Relaxed structures: P-6m2 WN(0001) on R-3m Sr3V2O8(0001)

4 cells of WN(0001) on 1 of Sr3V2O8(0001), with [2-1-10] along [1-210]; the film is strained by −1.9% and −1.9% in the plane and +1.6% along its normal. The learned potential PET-MAD placed the film on the substrate, for up to three pairs of terminations. DFT then relaxed up to 6 Å on each side of the interface, with the rest of the substrate held and the rest of the film rigid, and the same atoms of each slab alone.

The interface (16 N, 24 O, 9 Sr, 6 V and 16 W atoms), relaxed in r2SCAN+rVV10:
71
Lattice="5.5787 0 0 -2.7894 4.8313 0 0 0 44.8" pbc="T T F"
Sr 5.482 0.011 7.088
O 2.416 0.122 7.329
O 4.235 2.178 7.517
O 1.511 2.726 7.717
V 2.739 1.606 8.1
O -2.598 4.674 9.367
Sr -0.165 3.414 9.505
O 2.885 1.289 9.773
V 5.573 0.002 11.046
O -0.07 1.635 11.541
O 1.397 3.991 11.578
O -1.423 4.078 11.713
Sr 2.789 1.61 12.185
Sr 0 3.221 13.605
O 1.395 0.806 14.203
O 4.183 0.806 14.203
O 2.789 3.22 14.203
V 0 0 14.788
O 0 3.221 16.015
Sr 2.789 1.61 16.251
O 0 0 16.487
V 0 3.221 17.714
O 2.789 0.001 18.299
O 1.395 2.415 18.299
O 4.183 2.415 18.299
Sr 0 0 18.897
Sr 2.789 1.61 20.317
O 0.064 1.647 20.805
O -1.458 3.945 20.926
O 1.345 4.125 20.962
V -0.01 3.215 21.471
O 2.539 1.368 22.699
Sr 0.078 0.211 22.998
O -0.049 2.991 23.154
V 2.754 1.626 24.385
O 3.115 3.251 24.762
O 4.004 0.609 24.923
O 1.308 1.149 25.128
Sr -0.045 3.291 25.544
N -0.064 1.708 27.873
N 2.726 1.698 27.872
N -1.449 4.11 27.872
N 1.323 4.109 27.872
W 1.334 0.893 29.031
W 4.122 0.892 29.031
W 2.729 3.307 29.032
W -0.062 3.308 29.083
N -0.064 1.694 30.55
N 2.727 1.699 30.548
N -1.462 4.117 30.549
N 1.335 4.117 30.55
W 1.335 0.894 31.96
W 4.122 0.893 31.96
W -0.062 3.308 31.966
W 2.728 3.306 31.96
N -0.068 1.701 33.416
N 2.721 1.701 33.416
N -1.463 4.117 33.416
N 1.327 4.117 33.416
W 1.327 0.9 34.885
W 4.117 0.9 34.885
W -0.067 3.315 34.885
W 2.722 3.315 34.885
N -0.068 1.706 36.288
N 2.722 1.706 36.288
N -1.462 4.121 36.288
N 1.327 4.121 36.288
W 1.325 0.902 37.726
W 4.114 0.902 37.726
W -0.07 3.318 37.726
W 2.72 3.318 37.726

The strained slab of P-6m2 WN(0001) alone (16 N and 16 W atoms), relaxed in r2SCAN+rVV10:
32
Lattice="5.5787 0 0 -2.7894 4.8313 0 0 0 23.04" pbc="T T F"
N -0.066 1.698 6.594
N 2.724 1.698 6.593
N -1.46 4.114 6.594
N 1.329 4.114 6.594
W 1.33 0.893 7.746
W 4.119 0.893 7.746
W -0.065 3.308 7.746
W 2.725 3.308 7.746
N -0.067 1.699 9.269
N 2.722 1.699 9.269
N -1.462 4.115 9.269
N 1.328 4.115 9.269
W 1.329 0.893 10.672
W 4.118 0.893 10.672
W -0.066 3.308 10.672
W 2.724 3.308 10.672
N -0.07 1.701 12.127
N 2.719 1.701 12.127
N -1.465 4.116 12.127
N 1.325 4.116 12.127
W 1.325 0.899 13.595
W 4.115 0.899 13.595
W -0.069 3.315 13.595
W 2.72 3.315 13.595
N -0.07 1.705 14.998
N 2.719 1.705 14.998
N -1.465 4.12 14.998
N 1.325 4.12 14.998
W 1.323 0.901 16.437
W 4.112 0.901 16.437
W -0.072 3.317 16.437
W 2.718 3.317 16.437

The interface (16 N, 24 O, 9 Sr, 6 V and 16 W atoms), relaxed in r2SCAN+rVV10:
71
Lattice="5.5787 0 0 -2.7894 4.8313 0 0 0 44.8" pbc="T T F"
Sr 5.482 0.011 6.745
O 2.416 0.122 6.986
O 4.235 2.178 7.174
O 1.511 2.726 7.374
V 2.739 1.606 7.757
O -2.598 4.674 9.024
Sr -0.165 3.414 9.162
O 2.885 1.289 9.43
V 5.573 0.002 10.703
O -0.07 1.635 11.198
O 1.397 3.991 11.235
O -1.423 4.078 11.37
Sr 2.789 1.61 11.842
Sr 0 3.221 13.262
O 1.395 0.806 13.86
O 4.183 0.806 13.86
O 2.789 3.22 13.86
V 0 0 14.445
O 0 3.221 15.672
Sr 2.789 1.61 15.908
O 0 0 16.144
V 0 3.221 17.371
O 2.789 0.001 17.956
O 1.395 2.415 17.956
O 4.183 2.415 17.956
Sr 0 0 18.554
Sr 2.789 1.61 19.974
O -0.173 1.668 20.371
O 1.519 3.891 20.616
O -1.307 4.221 20.628
V 0.01 3.215 21.075
Sr -0.001 0.312 22.59
O 0.017 2.788 22.712
O 2.863 1.08 22.775
V 2.832 1.795 24.361
O 2.81 3.501 24.37
Sr 0.044 3.562 24.89
O 1.444 1.171 25.219
O 4.223 1.19 25.23
W 1.442 1.206 27.353
W 4.218 1.212 27.355
W 2.826 3.658 27.568
W 0.04 3.63 27.731
N 2.826 1.962 28.908
N 0.036 1.939 28.974
N -1.399 4.472 29
N 1.474 4.471 29.003
W 1.458 1.23 30.392
W 4.208 1.23 30.393
W 0.031 3.598 30.423
W 2.824 3.572 30.416
N 0.041 2.012 31.891
N 2.829 2.012 31.907
N -1.355 4.416 31.889
N 1.434 4.418 31.885
W 1.436 1.201 33.335
W 4.226 1.201 33.335
W 0.042 3.617 33.335
W 2.831 3.617 33.335
N 0.042 2.008 34.73
N 2.831 2.008 34.73
N -1.353 4.423 34.73
N 1.436 4.423 34.73
W 1.436 1.205 36.256
W 4.226 1.205 36.256
W 0.041 3.621 36.256
W 2.831 3.621 36.256
N 0.04 2.012 37.41
N 2.83 2.012 37.41
N -1.355 4.428 37.41
N 1.435 4.428 37.41

The strained slab of P-6m2 WN(0001) alone (16 N and 16 W atoms), relaxed in r2SCAN+rVV10:
32
Lattice="5.5787 0 0 -2.7894 4.8313 0 0 0 23.04" pbc="T T F"
W 1.354 0.956 6.561
W 4.143 0.956 6.561
W -0.041 3.371 6.561
W 2.748 3.371 6.561
N -0.047 1.764 8.011
N 2.742 1.764 8.011
N -1.442 4.18 8.011
N 1.347 4.18 8.011
W 1.359 0.953 9.442
W 4.148 0.953 9.442
W -0.036 3.368 9.442
W 2.754 3.368 9.442
N -0.025 1.752 10.907
N 2.764 1.752 10.907
N -1.419 4.167 10.907
N 1.37 4.167 10.907
W 1.376 0.943 12.361
W 4.165 0.943 12.361
W -0.019 3.358 12.361
W 2.771 3.358 12.361
N -0.019 1.749 13.757
N 2.771 1.749 13.757
N -1.413 4.165 13.757
N 1.376 4.165 13.757
W 1.376 0.947 15.283
W 4.165 0.947 15.283
W -0.019 3.362 15.283
W 2.771 3.362 15.283
N -0.02 1.754 16.436
N 2.769 1.754 16.436
N -1.415 4.169 16.436
N 1.375 4.169 16.436
